Relaxed structures: CuZn(110) on Ti-ended Ti2GaC(0001) (211 MAX structure)

The metal film is strained to fit the substrate, and the learned potential PET-MAD placed it. DFT then relaxed the substrate's upper half and the film's two nearest planes, with the rest of the film rigid.

The interface (22 C, 28 Cu, 22 Ga, 44 Ti and 28 Zn atoms), relaxed in r2SCAN+rVV10:
144
Lattice="4.5918 2.6511 0 -10.7141 13.2553 0 0 0 30.4756" pbc="T T F"
Ga 1.53 0.884 5.5
Ga -0.001 3.535 5.5
Ga 3.06 3.535 5.5
Ga -4.593 6.186 5.5
Ga -1.532 6.186 5.5
Ga 1.53 6.186 5.5
Ga -6.123 8.837 5.5
Ga -3.062 8.837 5.5
Ga -7.654 11.488 5.5
Ga -4.593 11.488 5.5
Ga -6.123 14.139 5.5
Ti 0 1.768 7.637
Ti 3.062 1.768 7.637
Ti -1.53 4.419 7.637
Ti 1.531 4.419 7.637
Ti -3.061 7.07 7.637
Ti 0 7.07 7.637
Ti -7.652 9.721 7.637
Ti -4.591 9.721 7.637
Ti -1.53 9.721 7.637
Ti -9.183 12.372 7.637
Ti -6.122 12.372 7.637
C 0 0 8.8
C -1.53 2.651 8.8
C 1.531 2.651 8.8
C -3.061 5.302 8.8
C 0 5.302 8.8
C -4.592 7.953 8.8
C -1.53 7.953 8.8
C -6.122 10.604 8.8
C -3.061 10.604 8.8
C -7.653 13.255 8.8
C -4.592 13.255 8.8
Ti 1.531 0.884 9.931
Ti 0 3.535 9.931
Ti 3.061 3.535 9.931
Ti -4.592 6.186 9.931
Ti -1.531 6.186 9.931
Ti 1.531 6.186 9.931
Ti -6.122 8.837 9.931
Ti -3.061 8.837 9.931
Ti -7.653 11.488 9.931
Ti -4.592 11.488 9.931
Ti -6.122 14.139 9.931
Ga 0.006 1.775 12.126
Ga -1.535 4.412 12.134
Ga 1.522 4.423 12.131
Ga -3.055 7.068 12.13
Ga 0.006 7.066 12.13
Ga -7.649 9.712 12.123
Ga -4.582 9.716 12.123
Ga -1.522 9.725 12.127
Ga -9.192 12.369 12.122
Ga -6.123 12.373 12.121
Ga -7.65 15.017 12.122
Ti 0.002 3.534 14.33
Ti 3.062 3.535 14.315
Ti -4.577 6.188 14.322
Ti -1.527 6.179 14.326
Ti 1.523 6.182 14.326
Ti -6.105 8.834 14.318
Ti -3.04 8.846 14.323
Ti -7.665 11.484 14.306
Ti -4.588 11.484 14.299
Ti -9.175 14.137 14.304
Ti -6.127 14.125 14.304
C -6.128 10.595 15.434
C -4.612 13.25 15.448
C -6.122 15.899 15.43
C -1.52 2.637 15.464
C 1.548 2.657 15.462
C -3.064 5.298 15.469
C -0.012 5.292 15.481
C -4.565 7.976 15.459
C -1.518 7.957 15.453
C -3.028 10.608 15.462
C -7.661 13.24 15.452
Ti 0.048 1.741 16.589
Ti -1.567 4.39 16.613
Ti 1.537 4.448 16.615
Ti -3.051 7.074 16.6
Ti -0.021 7.071 16.624
Ti -7.695 9.722 16.575
Ti -1.452 9.716 16.624
Ti -4.566 9.782 16.594
Ti -6.146 12.323 16.6
Ti -9.217 12.372 16.61
Ti -7.631 15.003 16.592
Cu -4.482 11.764 18.72
Cu 4.029 2.846 18.809
Cu -3.913 5.958 18.825
Zn 1.307 6.194 18.826
Zn -1.738 7.875 18.832
Zn -6.338 10.136 18.77
Zn -5.817 13.812 18.837
Zn -8.945 14.241 18.766
Zn -0.853 2.767 18.884
Cu 1.588 3.418 18.93
Cu -1.134 5.493 18.87
Zn -4.472 8.357 18.865
Cu -2.518 10.325 18.908
Cu -7.843 12.035 18.858
Cu -3.914 13.083 20.748
Zn 0.218 4.489 20.808
Cu -0.26 6.983 20.827
Zn -0.871 9.408 20.812
Zn -6.292 11.849 20.821
Zn -9.556 12.709 20.821
Cu -7.369 14.15 20.782
Cu 0.697 1.96 20.874
Zn -2.587 5.651 20.89
Cu -3.146 8.08 20.933
Zn -3.888 10.505 20.891
Cu -2.092 3.201 20.976
Zn 3.012 3.38 20.952
Cu -6.109 9.137 20.954
Zn 2.175 1.464 22.859
Zn -0.668 2.6 22.859
Cu 4.471 2.79 22.859
Cu 1.628 3.926 22.859
Cu -1.214 5.062 22.859
Cu -4.057 6.198 22.859
Zn 1.081 6.388 22.859
Zn -1.761 7.524 22.859
Zn -4.604 8.66 22.859
Zn -7.446 9.796 22.859
Cu -2.308 9.986 22.859
Cu -5.15 11.122 22.859
Cu -7.993 12.258 22.859
Zn -5.697 13.583 22.859
Cu 0.753 2.032 24.915
Cu -2.089 3.169 24.915
Zn 3.049 3.358 24.914
Zn 0.207 4.494 24.914
Zn -2.636 5.63 24.914
Cu -0.34 6.956 24.915
Cu -3.182 8.092 24.915
Cu -6.025 9.228 24.915
Zn -0.887 9.417 24.914
Zn -3.729 10.554 24.914
Zn -6.572 11.69 24.914
Zn -9.414 12.826 24.914
Cu -4.276 13.015 24.915
Cu -7.118 14.152 24.915

The strained film alone (28 Cu and 28 Zn atoms), relaxed in r2SCAN+rVV10:
56
Lattice="4.5918 2.6511 0 -10.7141 13.2553 0 0 0 30.4756" pbc="T T F"
Zn 2.151 1.479 18.83
Zn -7.309 9.868 18.828
Zn -0.65 2.637 18.859
Zn 1.109 6.409 18.855
Zn -1.717 7.59 18.857
Zn -4.665 8.695 18.858
Zn -5.743 13.595 18.87
Cu 4.428 2.808 18.97
Cu 1.684 3.941 18.986
Cu -1.223 5.124 18.986
Cu -3.984 6.237 18.986
Cu -2.396 10.03 18.985
Cu -4.989 11.174 18.953
Cu -8.053 12.278 19.006
Cu -4.21 13.024 20.826
Cu 0.774 2.044 20.885
Cu -2.082 3.182 20.89
Zn 3.064 3.374 20.921
Zn 0.215 4.504 20.887
Zn -2.624 5.644 20.926
Cu -0.324 6.965 20.886
Cu -3.192 8.099 20.86
Cu -6.04 9.216 20.924
Zn -0.889 9.421 20.872
Zn -3.745 10.552 20.945
Zn -6.526 11.71 20.871
Zn -9.452 12.815 20.907
Cu -7.169 14.153 20.884
Zn 2.175 1.464 22.859
Zn -0.668 2.6 22.859
Cu 4.471 2.79 22.859
Cu 1.628 3.926 22.859
Cu -1.214 5.062 22.859
Cu -4.057 6.198 22.859
Zn 1.081 6.388 22.859
Zn -1.761 7.524 22.859
Zn -4.604 8.66 22.859
Zn -7.446 9.796 22.859
Cu -2.308 9.986 22.859
Cu -5.15 11.122 22.859
Cu -7.993 12.258 22.859
Zn -5.697 13.583 22.859
Cu 0.753 2.032 24.915
Cu -2.089 3.169 24.915
Zn 3.049 3.358 24.914
Zn 0.207 4.494 24.914
Zn -2.636 5.63 24.914
Cu -0.34 6.956 24.915
Cu -3.182 8.092 24.915
Cu -6.025 9.228 24.915
Zn -0.887 9.417 24.914
Zn -3.729 10.554 24.914
Zn -6.572 11.69 24.914
Zn -9.414 12.826 24.914
Cu -4.276 13.015 24.915
Cu -7.118 14.152 24.915

The substrate's slab alone (22 C, 22 Ga and 44 Ti atoms), relaxed in r2SCAN+rVV10:
88
Lattice="4.5918 2.6511 0 -10.7141 13.2553 0 0 0 30.4756" pbc="T T F"
Ga 1.53 0.884 5.5
Ga -0.001 3.535 5.5
Ga 3.06 3.535 5.5
Ga -4.593 6.186 5.5
Ga -1.532 6.186 5.5
Ga 1.53 6.186 5.5
Ga -6.123 8.837 5.5
Ga -3.062 8.837 5.5
Ga -7.654 11.488 5.5
Ga -4.593 11.488 5.5
Ga -6.123 14.139 5.5
Ti 0 1.768 7.637
Ti 3.062 1.768 7.637
Ti -1.53 4.419 7.637
Ti 1.531 4.419 7.637
Ti -3.061 7.07 7.637
Ti 0 7.07 7.637
Ti -7.652 9.721 7.637
Ti -4.591 9.721 7.637
Ti -1.53 9.721 7.637
Ti -9.183 12.372 7.637
Ti -6.122 12.372 7.637
C 0 0 8.8
C -1.53 2.651 8.8
C 1.531 2.651 8.8
C -3.061 5.302 8.8
C 0 5.302 8.8
C -4.592 7.953 8.8
C -1.53 7.953 8.8
C -6.122 10.604 8.8
C -3.061 10.604 8.8
C -7.653 13.255 8.8
C -4.592 13.255 8.8
Ti 1.531 0.884 9.931
Ti 0 3.535 9.931
Ti 3.061 3.535 9.931
Ti -4.592 6.186 9.931
Ti -1.531 6.186 9.931
Ti 1.531 6.186 9.931
Ti -6.122 8.837 9.931
Ti -3.061 8.837 9.931
Ti -7.653 11.488 9.931
Ti -4.592 11.488 9.931
Ti -6.122 14.139 9.931
Ga 0 1.767 12.116
Ga 3.061 1.767 12.116
Ga -1.531 4.418 12.116
Ga 1.531 4.418 12.116
Ga -3.061 7.069 12.116
Ga 0 7.069 12.116
Ga -7.653 9.72 12.116
Ga -4.592 9.72 12.116
Ga -1.531 9.72 12.116
Ga -9.184 12.372 12.116
Ga -6.122 12.372 12.116
Ti 1.53 0.884 14.292
Ti -0.001 3.535 14.292
Ti 3.06 3.535 14.292
Ti -4.593 6.186 14.292
Ti -1.532 6.186 14.292
Ti 1.53 6.186 14.292
Ti -6.123 8.837 14.292
Ti -3.062 8.837 14.292
Ti -7.654 11.488 14.292
Ti -4.593 11.488 14.292
Ti -6.123 14.139 14.292
C -1.532 2.652 15.458
C 1.529 2.652 15.458
C 4.591 2.652 15.458
C -3.062 5.303 15.458
C -0.001 5.303 15.458
C -4.593 7.954 15.458
C -1.532 7.954 15.458
C -6.124 10.605 15.458
C -3.062 10.605 15.458
C -7.654 13.256 15.458
C -4.593 13.256 15.458
Ti -0.001 1.768 16.573
Ti 3.061 1.768 16.573
Ti -1.531 4.419 16.573
Ti 1.53 4.419 16.573
Ti -3.062 7.07 16.573
Ti -0.001 7.07 16.573
Ti -7.654 9.721 16.573
Ti -4.593 9.721 16.573
Ti -1.531 9.721 16.573
Ti -9.184 12.372 16.573
Ti -6.123 12.372 16.573

The strained film alone (28 Cu and 28 Zn atoms), relaxed in r2SCAN+rVV10:
56
Lattice="4.5918 2.6511 0 -10.7141 13.2553 0 0 0 30.4756" pbc="T T F"
Zn 2.305 1.651 18.939
Zn -0.538 2.787 18.939
Zn 1.211 6.574 18.939
Zn -1.631 7.71 18.939
Zn -4.474 8.847 18.939
Zn -7.316 9.983 18.939
Zn -5.567 13.77 18.939
Cu 0.009 0.325 19.079
Cu 1.758 4.113 19.079
Cu -1.085 5.249 19.079
Cu -3.927 6.385 19.079
Cu -2.178 10.172 19.079
Cu -5.021 11.308 19.079
Cu -7.863 12.444 19.079
Cu 0.884 2.221 20.97
Cu -1.958 3.357 20.97
Zn 3.18 3.546 20.999
Zn 0.338 4.682 20.999
Zn -2.505 5.818 20.999
Zn -5.347 6.955 20.999
Cu -0.209 7.144 20.97
Cu -3.051 8.28 20.97
Cu -5.894 9.416 20.97
Zn -3.598 10.742 20.999
Zn -6.441 11.878 20.999
Zn -9.283 13.014 20.999
Cu -4.145 13.204 20.97
Cu -6.987 14.34 20.97
Cu 0.011 0.328 22.951
Zn 2.307 1.653 22.951
Zn -0.536 2.789 22.951
Cu 1.76 4.115 22.951
Cu -1.082 5.251 22.951
Cu -3.925 6.387 22.951
Zn 1.214 6.577 22.951
Zn -1.629 7.713 22.951
Zn -4.471 8.849 22.951
Zn -7.314 9.985 22.951
Cu -2.175 10.175 22.951
Cu -5.018 11.311 22.951
Cu -7.86 12.447 22.951
Zn -5.565 13.772 22.951
Cu 0.886 2.221 25.006
Cu -1.957 3.357 25.006
Zn 3.182 3.547 25.006
Zn 0.339 4.683 25.006
Zn -2.503 5.819 25.006
Zn -5.346 6.955 25.006
Cu -0.208 7.145 25.006
Cu -3.05 8.281 25.006
Cu -5.893 9.417 25.006
Zn -3.597 10.743 25.006
Zn -6.439 11.879 25.006
Zn -9.282 13.015 25.006
Cu -4.143 13.204 25.006
Cu -6.986 14.341 25.006
